Relaxed surfaces of Zr3As4Pt4 (P-43m)

Miller indices refer to the conventional cell with roughly a = 6.1 Å. A slab's termination, or an adsorbate's site, needn't be the most stable one. Unless it was free, the lattice is the bulk crystal's, which may come from another functional.

A (100) slab (16 As, 16 Pt and 12 Zr atoms), relaxed in r2SCAN with the first 18 atoms held:
44
Lattice="8.6549 0 0 0 8.6549 0 0 0 27.2398" pbc="T T F"
Zr 4.327 0 12.054
As 2.164 2.164 12.054
As 6.491 2.164 12.054
Zr 0 4.327 12.054
As 2.164 6.491 12.054
As 6.491 6.491 12.054
Pt 2.214 0 13.62
Pt 6.441 0 13.62
Pt 2.114 4.327 13.62
Pt 6.541 4.327 13.62
As 0 0 15.114
As 4.327 0 15.114
Zr 2.164 2.164 15.114
Zr 6.491 2.164 15.114
As 0 4.327 15.114
As 4.327 4.327 15.114
Zr 2.164 6.491 15.114
Zr 6.491 6.491 15.114
Pt 2.165 0 8.027
Pt 6.49 0 8.027
As 0 4.327 8.765
As 0 0 9.008
As 4.327 0 8.98
As 4.327 4.327 9.147
Zr 2.001 2.442 9.223
Zr 6.654 2.442 9.223
Zr 2.001 6.213 9.223
Zr 6.654 6.213 9.223
Pt 4.327 2.133 10.53
Pt 4.327 6.522 10.53
Pt 0 1.668 10.896
Pt 0 6.987 10.896
Pt 0 2.156 16.615
Pt 4.327 2.203 16.57
Pt 0 6.499 16.615
Pt 4.327 6.452 16.57
Pt 2.66 4.327 18.03
Pt 5.995 4.327 18.03
As 2.19 1.913 18.135
As 6.464 1.913 18.135
Zr 0 4.327 18.128
As 2.19 6.742 18.135
As 6.464 6.742 18.135
Zr 4.327 0 18.209

A (110) slab (24 As, 24 Pt and 18 Zr atoms), relaxed in r2SCAN with the first 34 atoms held:
66
Lattice="8.6549 0 0 0 12.2398 0 0 0 28.0826" pbc="T T F"
Pt 4.327 4.554 11.827
Pt 4.327 10.674 11.827
As 2.164 0 11.878
As 6.491 0 11.878
Zr 2.164 3.06 11.878
Zr 6.491 3.06 11.878
Pt 0 4.554 11.928
As 2.164 6.12 11.878
As 6.491 6.12 11.878
Zr 2.164 9.18 11.878
Zr 6.491 9.18 11.878
Pt 0 10.674 11.928
Zr 0 0 14.041
Pt 2.114 1.565 14.041
Pt 6.541 1.565 14.041
As 0 3.06 14.041
As 4.327 3.06 14.041
Zr 0 6.12 14.041
Pt 2.114 7.685 14.041
Pt 6.541 7.685 14.041
As 0 9.18 14.041
As 4.327 9.18 14.041
As 2.164 0 16.205
As 6.491 0 16.205
Zr 2.164 3.06 16.205
Zr 6.491 3.06 16.205
Pt 0 4.554 16.155
As 2.164 6.12 16.205
As 6.491 6.12 16.205
Zr 2.164 9.18 16.205
Zr 6.491 9.18 16.205
Pt 0 10.674 16.155
Pt 4.327 4.554 16.255
Pt 4.327 10.674 16.255
As 2.681 0.678 7.444
As 2.402 6.125 7.591
Zr 2.479 3.35 8.184
Zr 2.404 8.819 8.199
Pt 1.302 11.069 8.27
Pt 0.779 4.933 9.225
As 4.771 3.69 9.439
As 4.636 9.23 9.532
As 8.589 9.515 9.618
Zr 4.159 12.083 9.572
Pt 1.875 1.306 9.819
Pt 6.194 1.553 9.839
As 8.516 2.776 9.774
Zr 4.124 6.36 9.797
Pt 6.727 7.616 9.892
Pt 1.211 7.435 9.956
Pt 1.211 7.435 18.127
Pt 6.194 1.553 18.244
Pt 6.727 7.616 18.191
Pt 1.875 1.306 18.263
As 8.516 2.776 18.308
Zr 4.124 6.36 18.285
As 8.589 9.515 18.464
Zr 4.159 12.083 18.511
As 4.771 3.69 18.644
As 4.636 9.23 18.551
Pt 0.779 4.933 18.858
Pt 1.302 11.069 19.813
Zr 2.479 3.35 19.898
Zr 2.404 8.819 19.884
As 2.402 6.125 20.492
As 2.681 0.678 20.639

A (100) slab (16 As, 16 Pt and 12 Zr atoms), relaxed in r2SCAN with the first 22 atoms held:
44
Lattice="8.6549 0 0 0 8.6549 0 0 0 25.6744" pbc="T T F"
Pt 4.327 2.114 10.489
Pt 0 2.214 10.489
Pt 0 6.441 10.489
Pt 4.327 6.541 10.489
Zr 4.327 0 12.054
As 2.164 2.164 12.054
As 6.491 2.164 12.054
Zr 0 4.327 12.054
As 2.164 6.491 12.054
As 6.491 6.491 12.054
Pt 2.214 0 13.62
Pt 6.441 0 13.62
Pt 2.114 4.327 13.62
Pt 6.541 4.327 13.62
As 0 0 15.114
As 4.327 0 15.114
Zr 2.164 2.164 15.114
Zr 6.491 2.164 15.114
As 0 4.327 15.114
As 4.327 4.327 15.114
Zr 2.164 6.491 15.114
Zr 6.491 6.491 15.114
Pt 2.092 0 7.634
Pt 6.562 0 7.633
Pt 2.232 4.327 7.621
Pt 6.418 4.327 7.619
As 4.328 0 8.688
As 8.652 4.327 8.673
As 0 0 8.971
Zr 2.164 2.168 9.04
Zr 6.491 2.169 9.039
As 4.325 4.327 8.96
Zr 2.164 6.487 9.04
Zr 6.491 6.486 9.039
Pt 0.05 2.181 16.592
Pt 4.289 2.175 16.616
Pt 0.05 6.474 16.592
Pt 4.289 6.479 16.616
Zr 2.245 4.327 17.258
As 6.534 1.506 17.94
As 6.534 7.149 17.94
Zr 4.283 0 18.213
As 2.184 1.891 18.195
As 2.184 6.763 18.195

A (111) slab (12 As, 12 Pt and 9 Zr atoms), relaxed in r2SCAN with the first 15 atoms held:
33
Lattice="8.6549 0 0 4.3274 7.4953 0 0 0 25.6" pbc="T T F"
As 0 0 11.033
As 4.327 0 11.033
As 2.164 3.748 11.033
As 6.491 3.748 11.033
Pt 2.114 1.22 11.896
Pt 6.541 1.22 11.896
Pt 4.327 5.055 11.896
Pt 8.655 4.997 11.978
Zr 8.655 2.498 12.8
Zr 6.491 6.246 12.8
Zr 10.819 6.246 12.8
As 2.164 1.249 14.567
As 6.491 1.249 14.567
As 4.327 4.997 14.567
As 8.655 4.997 14.567
As 8.507 2.4 7.561
As 6.332 6.167 7.561
Pt 6.709 3.873 8.614
Pt 12.945 7.474 8.555
Pt 10.359 3.726 8.686
Pt 8.407 7.108 8.686
Zr 2.195 1.267 9.162
Zr 6.37 1.262 9.21
Zr 4.278 4.885 9.21
Pt 4.389 2.534 15.218
Pt 8.653 2.572 15.398
Pt 6.554 6.207 15.398
Pt 10.716 6.187 15.437
Zr 4.329 0.127 16.436
Zr 2.275 3.686 16.436
Zr 6.42 3.707 16.353
As 4.381 2.53 17.8
As 9.851 5.687 17.826

A (310) slab (24 As, 24 Pt and 18 Zr atoms), relaxed in r2SCAN with the first 22 atoms held:
66
Lattice="6.1199 0 0 0 19.3529 0 0 0 25.7113" pbc="T T F"
As 0 2.903 11.393
Zr 3.06 2.903 11.393
Pt 4.554 7.696 11.371
As 0 12.579 11.393
Zr 3.06 12.579 11.393
Pt 4.554 17.462 11.415
Pt 1.565 4.861 12.316
Zr 0 0 12.361
As 3.06 0 12.361
As 3.06 9.676 12.361
Pt 1.565 14.492 12.405
Pt 4.554 1.89 13.306
As 0 6.774 13.328
Zr 3.06 6.774 13.328
As 0 16.45 13.328
Zr 3.06 16.45 13.328
Pt 4.554 11.657 13.351
As 3.06 3.871 14.296
Pt 1.565 8.686 14.341
Zr 0 13.547 14.296
As 3.06 13.547 14.296
Pt 1.565 18.408 14.251
As 2.675 11.696 7.491
Zr 2.788 4.609 7.641
As 0.1 4.825 7.63
As 5.98 14.412 7.557
Pt 4.524 10.202 7.922
Zr 3.179 14.253 7.85
Pt 4.628 0.376 8.311
As 2.887 2.071 8.502
Pt 1.593 6.853 8.599
Zr 0.252 11.865 8.634
Pt 1.432 15.983 8.835
As 6.109 8.788 9.357
Zr 2.957 18.291 9.385
Pt 4.537 3.939 9.517
As 0.057 18.242 9.46
Zr 2.985 8.892 9.561
Pt 4.845 13.974 9.81
Zr 0.024 5.816 10.402
As 3.093 5.867 10.378
Pt 1.557 0.925 10.467
As 3.066 15.523 10.549
Pt 1.275 10.5 10.788
As 6.018 0.754 15.202
Pt 4.589 5.78 15.241
Pt 4.577 15.468 15.223
Zr 2.69 1.292 15.33
As 0.053 10.647 15.281
Zr 3.066 10.627 15.268
Pt 0.749 4.087 15.403
Zr 6.108 7.703 16.152
Pt 1.588 12.604 16.161
As 3.119 17.48 16.189
As 3.113 7.718 16.456
Pt 4.346 0.286 16.935
Zr 2.902 4.493 16.986
Pt 4.576 9.709 17.061
As 6.025 14.326 17.167
Zr 0.206 2.334 17.343
Zr 3.187 14.459 17.283
Pt 1.435 16.216 17.408
As 5.701 4.941 17.671
Pt 1.484 6.514 17.89
As 3.435 11.811 17.912
As 2.747 2.01 18.061

A (211) slab (40 As, 40 Pt and 30 Zr atoms), relaxed in r2SCAN with the first 34 atoms held:
110
Lattice="8.6549 0 0 0 21.2 0 0 0 27.5212" pbc="T T F"
Zr 2.164 0 12.526
Zr 6.491 0 12.526
Pt 2.114 2.63 12.497
Pt 6.541 2.63 12.497
As 2.164 5.3 12.526
As 6.491 5.3 12.526
Zr 2.164 10.6 12.526
Zr 6.491 10.6 12.526
Pt 2.114 13.23 12.497
Pt 6.541 13.23 12.497
As 2.164 15.9 12.526
As 6.491 15.9 12.526
Zr 0 3.533 13.775
Pt 0 6.163 13.833
Pt 4.327 6.245 13.775
As 0 8.833 13.775
As 4.327 8.833 13.775
Zr 0 14.133 13.775
Pt 0 16.763 13.833
Pt 4.327 16.845 13.775
As 0 19.433 13.775
As 4.327 19.433 13.775
As 2.164 1.767 15.024
As 6.491 1.767 15.024
Zr 2.164 7.067 15.024
Zr 6.491 7.067 15.024
Pt 2.214 9.696 14.995
Pt 6.441 9.696 14.995
As 2.164 12.367 15.024
As 6.491 12.367 15.024
Zr 2.164 17.667 15.024
Zr 6.491 17.667 15.024
Pt 2.214 20.296 14.995
Pt 6.441 20.296 14.995
As 4.327 17.597 7.069
As 2.192 1.735 7.57
As 6.462 1.735 7.57
Zr 1.827 18.025 7.811
Zr 6.827 18.025 7.811
Pt 2.528 20.559 8.212
Pt 6.127 20.559 8.212
As 0 15.715 8.548
Zr 0 21.08 8.641
Pt 4.327 2.426 8.824
Pt 0 2.531 8.79
As 4.327 5.281 8.793
Pt 4.327 15.894 8.93
Zr 0 10.429 9.023
Pt 0 13.25 9.101
As 0 5.262 9.219
Zr 2.198 3.479 9.963
Zr 6.457 3.479 9.963
Pt 2.243 6.115 9.986
Pt 6.412 6.115 9.986
As 2.073 8.821 10.005
As 6.582 8.821 10.005
Zr 2.444 14.346 10.048
Zr 6.21 14.346 10.048
Pt 1.577 16.902 10.198
Pt 7.078 16.902 10.198
As 2.187 19.342 10.281
As 6.468 19.342 10.281
Zr 4.327 17.355 11.121
As 0 1.752 11.23
Zr 4.327 7.117 11.197
Pt 4.327 9.771 11.242
As 4.327 12.443 11.237
As 4.327 1.712 11.302
As 0 12.364 11.295
Pt 0 20.343 11.261
Pt 0 9.745 11.409
Pt 4.327 20.159 11.391
Pt 4.327 13.866 15.361
Pt 0 2.56 16.205
Pt 4.327 2.649 16.245
Zr 4.327 10.977 16.165
Zr 4.327 0.053 16.259
As 4.327 5.212 16.284
Pt 0 13.2 16.269
As 0 15.818 16.276
As 0 5.196 16.408
Pt 0 9.619 16.358
As 4.327 16.169 16.431
Zr 2.382 14.131 17.252
Zr 6.272 14.131 17.252
Pt 2.169 6.082 17.455
Pt 6.486 6.082 17.455
Pt 2.006 16.822 17.502
Pt 6.649 16.822 17.502
As 2.143 19.45 17.554
As 6.512 19.45 17.554
Zr 2.161 3.286 17.654
Zr 6.494 3.286 17.654
Zr 0 7.75 18.034
Zr 1.711 10.602 18.156
Zr 6.943 10.602 18.156
Pt 0 20.425 18.249
Pt 4.327 9.661 18.496
Pt 4.327 20.51 18.566
As 0 1.77 18.661
As 4.327 1.891 18.735
As 4.327 12.199 18.705
As 2.498 8.04 18.939
As 6.157 8.04 18.939
Zr 0 17.82 18.956
Pt 2.115 13.107 19.534
Pt 6.54 13.107 19.534
As 0 11.911 19.822
As 1.353 15.553 19.781
As 7.302 15.553 19.781

A (211) slab (40 As, 40 Pt and 30 Zr atoms), relaxed in r2SCAN with the first 34 atoms held:
110
Lattice="8.6549 0 0 0 21.2 0 0 0 27.5212" pbc="T T F"
Zr 2.164 0 12.526
Zr 6.491 0 12.526
Pt 2.114 2.63 12.497
Pt 6.541 2.63 12.497
As 2.164 5.3 12.526
As 6.491 5.3 12.526
Zr 2.164 10.6 12.526
Zr 6.491 10.6 12.526
Pt 2.114 13.23 12.497
Pt 6.541 13.23 12.497
As 2.164 15.9 12.526
As 6.491 15.9 12.526
Zr 0 3.533 13.775
Pt 0 6.163 13.833
Pt 4.327 6.245 13.775
As 0 8.833 13.775
As 4.327 8.833 13.775
Zr 0 14.133 13.775
Pt 0 16.763 13.833
Pt 4.327 16.845 13.775
As 0 19.433 13.775
As 4.327 19.433 13.775
As 2.164 1.767 15.024
As 6.491 1.767 15.024
Zr 2.164 7.067 15.024
Zr 6.491 7.067 15.024
Pt 2.214 9.696 14.995
Pt 6.441 9.696 14.995
As 2.164 12.367 15.024
As 6.491 12.367 15.024
Zr 2.164 17.667 15.024
Zr 6.491 17.667 15.024
Pt 2.214 20.296 14.995
Pt 6.441 20.296 14.995
As 4.327 17.567 7.062
As 2.185 1.756 7.533
As 6.47 1.756 7.533
Zr 1.847 18.035 7.818
Zr 6.808 18.035 7.818
Pt 2.513 20.59 8.226
Pt 6.142 20.59 8.226
As 0 15.733 8.543
Zr 0 21.111 8.65
Pt 4.327 2.329 8.826
Pt 0 2.552 8.803
As 4.327 5.323 8.786
Pt 4.327 15.874 8.929
Zr 0 10.428 9.023
Pt 0 13.253 9.086
As 0 5.259 9.215
Zr 2.22 3.467 9.954
Zr 6.435 3.467 9.954
Pt 2.247 6.11 9.977
Pt 6.408 6.11 9.977
As 2.07 8.82 10.006
As 6.584 8.82 10.006
Zr 2.44 14.343 10.045
Zr 6.215 14.343 10.045
Pt 1.581 16.901 10.2
Pt 7.074 16.901 10.2
As 2.186 19.344 10.283
As 6.469 19.344 10.283
Zr 4.327 17.349 11.118
As 0 1.759 11.236
Zr 4.327 7.117 11.197
Pt 4.327 9.775 11.238
As 4.327 12.444 11.238
As 4.327 1.706 11.311
As 0 12.37 11.289
Pt 0 20.346 11.263
Pt 0 9.745 11.41
Pt 4.327 20.155 11.388
Pt 4.327 13.846 15.376
Pt 0 2.568 16.205
Zr 4.327 10.972 16.166
Zr 4.327 0.046 16.26
Pt 4.327 2.644 16.252
As 4.327 5.206 16.276
Pt 0 13.222 16.262
As 0 15.827 16.283
As 0 5.192 16.404
Pt 0 9.587 16.361
As 4.327 16.158 16.421
Zr 2.383 14.122 17.261
Zr 6.272 14.122 17.261
Pt 2.174 6.076 17.456
Pt 6.48 6.076 17.456
Pt 2.016 16.815 17.502
Pt 6.639 16.815 17.502
As 2.155 19.457 17.562
As 6.499 19.457 17.562
Zr 2.16 3.279 17.662
Zr 6.495 3.279 17.662
Zr 0 7.724 18.045
Zr 1.713 10.576 18.156
Zr 6.942 10.576 18.156
Pt 0 20.4 18.234
Pt 4.327 9.645 18.505
Pt 4.327 20.476 18.562
As 0 1.762 18.651
As 4.327 1.871 18.732
As 4.327 12.18 18.714
Zr 0 17.82 18.934
As 2.498 8.023 18.956
As 6.157 8.023 18.956
Pt 2.111 13.088 19.536
Pt 6.544 13.088 19.536
As 0 11.885 19.818
As 1.345 15.537 19.776
As 7.31 15.537 19.776
